Relaxed structures: Cmc21 Ge2ON2(110) on Fm-3m LaN(100)

1 cell of Ge2ON2(110) on 2 of LaN(100), with [1-10] along [001]; the film is strained by +3.5% and −3.2% in the plane and +0.6% along its normal. The learned potential PET-MAD placed the film on the substrate, for up to three pairs of terminations. DFT then relaxed up to 6 Å on each side of the interface, with the rest of the substrate held and the rest of the film rigid, and the same atoms of each slab alone.

The interface (16 Ge, 18 La, 34 N and 8 O atoms), relaxed in r2SCAN+rVV10:
76
Lattice="3.7406 3.7406 0 -3.7406 3.7406 0 0 0 56" pbc="T T F"
La 0.002 0.002 7.5
La 0.002 3.743 7.5
N -1.877 5.598 7.593
N 1.864 5.598 7.593
N -0.004 3.743 9.945
N 3.737 3.743 9.945
La -1.867 1.871 10.026
La -1.867 5.611 10.026
La 0 0 12.621
N -1.87 1.87 12.621
N 1.87 1.87 12.621
La 0 3.741 12.621
N 0 0 15.266
La -1.87 1.87 15.266
La 1.87 1.87 15.266
N 0 3.741 15.266
La 0 0 17.911
N -1.87 1.87 17.911
N 1.87 1.87 17.911
La 0 3.741 17.911
N 0 0 20.556
La -1.87 1.87 20.556
La 1.87 1.87 20.556
N 0 3.741 20.556
La 0 0 23.201
N -1.87 1.87 23.201
N 1.87 1.87 23.201
La 0 3.741 23.201
La 1.817 1.868 25.82
N 0.17 3.611 25.799
La 1.857 5.587 25.83
N 0.011 0.056 25.876
N -1.969 2.183 28.177
La -0.075 3.733 28.456
La 0.042 7.417 28.568
N -1.791 5.565 28.696
Ge 1.707 2.028 30.547
N 0.675 3.474 30.683
O -2.908 4.256 30.956
N -0.634 5.884 31.744
Ge 0.522 4.489 32.127
Ge 3.555 3.808 32.369
N 2.222 5.044 32.608
O 0.012 3.63 33.586
Ge -1.381 2.613 33.884
N -2.919 3.647 33.879
Ge 0.05 0.308 35.505
N -1.025 1.804 35.493
O -0.815 6.324 35.922
N -2.373 4.197 36.768
Ge -1.192 2.807 37.021
Ge 1.891 2.138 37.271
N 0.5 3.321 37.521
O -1.631 1.793 38.387
Ge 0.65 4.64 38.784
N -0.852 5.714 38.802
Ge 2.117 2.375 40.422
N 1.032 3.866 40.408
O -2.489 4.651 40.839
N -0.306 6.263 41.684
Ge 0.875 4.874 41.937
Ge 0.218 0.464 42.187
N -1.174 1.648 42.438
O 0.436 3.86 43.304
Ge -1.024 2.966 43.701
N -2.526 4.04 43.719
Ge 0.408 0.654 45.331
N -0.651 2.173 45.32
O -0.565 6.721 45.668
N -2.012 4.54 46.599
Ge -0.799 3.184 46.834
Ge 2.285 2.492 47.135
N 0.879 3.674 47.357
O -1.192 2.107 48.211
Ge 0.932 5.239 48.2
N -0.443 6.179 48.61

The strained slab of Cmc21 Ge2ON2(110) alone (16 Ge, 16 N and 8 O atoms), relaxed in r2SCAN+rVV10:
40
Lattice="3.7406 3.7406 0 -3.7406 3.7406 0 0 0 32" pbc="T T F"
N 0.482 3.432 6.993
Ge 1.453 2.07 7.391
O -2.872 4.185 7.398
N -0.713 5.871 8.229
Ge 0.464 4.464 8.453
Ge 3.514 3.805 8.764
N 2.158 5.018 8.992
O -0.024 3.579 9.926
Ge -1.435 2.599 10.263
N -2.958 3.656 10.277
Ge -0.002 0.301 11.897
N -1.075 1.799 11.881
O -0.866 6.317 12.314
N -2.424 4.189 13.16
Ge -1.243 2.8 13.413
Ge 1.84 2.131 13.663
N 0.448 3.314 13.913
O -1.682 1.786 14.779
Ge 0.599 4.633 15.176
N -0.904 5.707 15.194
Ge 2.065 2.368 16.814
N 0.981 3.859 16.8
O -2.54 4.643 17.23
N -0.357 6.256 18.076
Ge 0.824 4.867 18.329
Ge 0.166 0.457 18.579
N -1.225 1.64 18.829
O 0.385 3.852 19.695
Ge -1.075 2.959 20.093
N -2.577 4.033 20.11
Ge 0.356 0.646 21.722
N -0.702 2.166 21.712
O -0.616 6.714 22.059
N -2.064 4.533 22.991
Ge -0.85 3.176 23.226
Ge 2.233 2.485 23.526
N 0.827 3.667 23.749
O -1.243 2.1 24.602
Ge 0.881 5.232 24.591
N -0.495 6.172 25.002
